Relaxed point defects in Cd4Se3S (Pmn21)

Each is one defect in a periodic cell, named by the atoms that it adds and removes. Nearby atoms may have rearranged, and its site needn't be the most stable one. Unless it was free, the lattice is the bulk crystal's, which may come from another functional.

One interstitial K atom (Cd48KS12Se36, charge +1), relaxed in r2SCAN:
97
Lattice="8.5893 7.4396 -6.9993 -8.5893 7.4396 -6.9993 0 14.8792 6.9993" pbc="T T T"
Cd -0.007 13.511 -10.623
Cd -0.007 21.102 -10.587
Se -2.173 12.381 -9.64
Se 2.159 12.377 -9.641
Se -0.006 15.992 -9.648
Se -0.008 23.549 -9.631
K -0.008 18.59 -8.163
Cd -4.308 8.672 -7.076
Cd 4.288 8.67 -7.076
Cd -4.295 16.13 -7.089
Cd 4.274 16.136 -7.091
Cd -0.01 8.573 -7.002
Cd -2.14 12.343 -6.993
Cd 2.118 12.341 -6.994
Cd -6.5 12.41 -6.976
Cd 6.471 12.408 -6.975
Cd -0.009 23.446 -6.976
Cd -0.003 15.763 -6.892
Cd -2.394 20.017 -6.864
Cd 2.36 20.029 -6.843
Se -4.29 13.651 -6.159
Se 4.266 13.656 -6.162
Se -2.128 17.365 -6.165
Se 2.109 17.369 -6.161
S -0.014 21.003 -6.197
S -0.006 28.48 -6.154
Se -6.469 9.897 -6.142
Se -2.152 9.859 -6.12
Se 2.133 9.858 -6.12
Se 6.447 9.896 -6.14
S -0.01 13.441 -6.076
Se -2.143 24.762 -6.133
Se 2.13 24.757 -6.135
Cd -0.012 6.158 -3.595
Cd -0.009 21.067 -3.631
Cd -4.297 6.266 -3.489
Cd 4.278 6.262 -3.489
Cd -6.351 9.873 -3.517
Cd -2.197 9.85 -3.469
Cd 2.179 9.85 -3.469
Cd 6.335 9.86 -3.516
Cd -0.006 13.571 -3.518
Cd -4.217 13.766 -3.523
Cd 4.2 13.769 -3.528
Cd -6.388 17.327 -3.48
Cd -2.192 17.342 -3.495
Cd 2.178 17.347 -3.489
Cd 6.374 17.329 -3.481
Cd -2.215 24.748 -3.479
Cd 2.203 24.745 -3.481
Cd -4.327 21.175 -3.395
Cd 4.318 21.173 -3.394
S -4.282 16.147 -2.653
Se -0.007 16.079 -2.664
S 4.268 16.148 -2.654
Se -2.155 19.855 -2.663
Se 2.142 19.859 -2.663
Se -0.007 23.526 -2.656
Se -2.163 4.959 -2.625
Se 2.142 4.96 -2.626
Se -0.009 8.624 -2.618
S -4.301 8.67 -2.636
S 4.282 8.667 -2.636
Se -2.169 12.365 -2.622
Se 2.157 12.364 -2.621
Se 6.332 12.45 -2.638
Se -6.351 12.454 -2.627
Se -6.458 19.826 -2.621
Se 6.448 19.826 -2.621
S -4.313 23.586 -2.62
S 4.3 23.583 -2.619
Cd -4.268 16.22 -0.112
Cd 4.256 16.23 -0.114
Cd -0.011 1.125 0.009
Cd -0.01 8.531 0.034
Cd -2.039 12.365 0.018
Cd 2.026 12.37 0.02
Cd -0.007 16.028 0.001
Cd -6.505 19.834 0.029
Cd 6.491 19.839 0.029
Cd -2.093 19.878 0.002
Cd 2.074 19.881 0.002
S -0.014 6.139 0.88
Se -2.149 9.872 0.868
Se 2.129 9.873 0.867
S -0.009 13.63 0.864
Se -4.11 13.775 0.942
Se 4.094 13.782 0.941
Se -2.117 17.378 0.865
Se 2.101 17.38 0.863
Se -4.308 21.075 0.856
S -0.01 21.063 0.857
Se 4.291 21.073 0.856
Cd -0.005 13.619 3.415
Cd -2.201 17.331 3.522
Cd 2.187 17.333 3.521
Se -0.007 16.09 4.359
